Relaxed crystal structures

Tc7CN2 (P-6m2), relaxed in r2SCAN:
{"group": "P-6m2", "cell": {"a": 2.817, "c": 16.713}, "sites": [["Tc", "2h", "1/3", "2/3", 0.0822], ["Tc", "2i", "2/3", "1/3", 0.2073], ["Tc", "2i", "2/3", "1/3", 0.3721], ["Tc", "1d", "1/3", "2/3", 0.5], ["C", "1e", "2/3", "1/3", 0], ["N", "2h", "1/3", "2/3", 0.2914]]}

Nb7C3N6 (P-31m), relaxed in r2SCAN:
{"group": "P-31m", "cell": {"a": 5.415, "c": 7.437}, "sites": [["Nb", "1a", 0, 0, 0], ["Nb", "6k", 0.6513, 0, 0.3255], ["N", "6k", 0.314, 0, 0.173], ["C", "1b", 0, 0, 0.5], ["C", "2d", "1/3", "2/3", 0.5]]}

Re5CN (P-3m1), relaxed in r2SCAN:
{"group": "P-3m1", "cell": {"a": 2.834, "c": 24.031}, "sites": [["Re", "2d", "1/3", "2/3", 0.048], ["Re", "2d", "2/3", "1/3", 0.1347], ["N", "2d", "1/3", "2/3", 0.1934], ["Re", "2d", "2/3", "1/3", 0.2521], ["Re", "2d", "1/3", "2/3", 0.339], ["C", "2d", "2/3", "1/3", 0.3982], ["Re", "2d", "1/3", "2/3", 0.4551]]}

Re5CN2 (P-6m2), relaxed in r2SCAN:
{"group": "P-6m2", "cell": {"a": 2.843, "c": 12.695}, "sites": [["Re", "2h", "1/3", "2/3", 0.1095], ["Re", "2i", "2/3", "1/3", 0.2749], ["Re", "1f", "2/3", "1/3", 0.5], ["C", "1e", "2/3", "1/3", 0], ["N", "2h", "1/3", "2/3", 0.386]]}

Re5CN2 (P63/mmc), relaxed in r2SCAN:
{"group": "P6_3/mmc", "cell": {"a": 2.834, "c": 25.392}, "sites": [["Re", "2a", 0, 0, 0], ["N", "4f", "1/3", "2/3", 0.0571], ["Re", "4e", 0, 0, 0.1123], ["Re", "4f", "1/3", "2/3", 0.1952], ["C", "2b", 0, 0, 0.25]]}

Re5CN (P-6m2), relaxed in r2SCAN:
{"group": "P-6m2", "cell": {"a": 2.836, "c": 23.998}, "sites": [["C", "1e", "2/3", "1/3", 0], ["Re", "2h", "1/3", "2/3", 0.058], ["Re", "2i", "2/3", "1/3", 0.1451], ["N", "2h", "1/3", "2/3", 0.2053], ["Re", "2i", "2/3", "1/3", 0.2626], ["Re", "2h", "1/3", "2/3", 0.3515], ["Re", "2i", "2/3", "1/3", 0.4422], ["C", "1d", "1/3", "2/3", 0.5]]}

Re7CN2 (P63/mmc), relaxed in r2SCAN:
{"group": "P6_3/mmc", "cell": {"a": 2.834, "c": 33.87}, "sites": [["Re", "2a", 0, 0, 0], ["Re", "4f", "1/3", "2/3", 0.0641], ["N", "4e", 0, 0, 0.1042], ["Re", "4f", "1/3", "2/3", 0.1474], ["Re", "4e", 0, 0, 0.209], ["C", "2c", "1/3", "2/3", 0.25]]}

Re7CN2 (P-3m1), relaxed in r2SCAN:
{"group": "P-3m1", "cell": {"a": 2.833, "c": 33.869}, "sites": [["Re", "2d", "1/3", "2/3", 0.0316], ["C", "2d", "2/3", "1/3", 0.0725], ["Re", "2d", "1/3", "2/3", 0.1139], ["Re", "2d", "2/3", "1/3", 0.1758], ["N", "2d", "1/3", "2/3", 0.2182], ["Re", "2d", "2/3", "1/3", 0.2591], ["Re", "2d", "1/3", "2/3", 0.3226], ["Re", "2d", "2/3", "1/3", 0.386], ["N", "2d", "1/3", "2/3", 0.4268], ["Re", "2d", "2/3", "1/3", 0.4695]]}
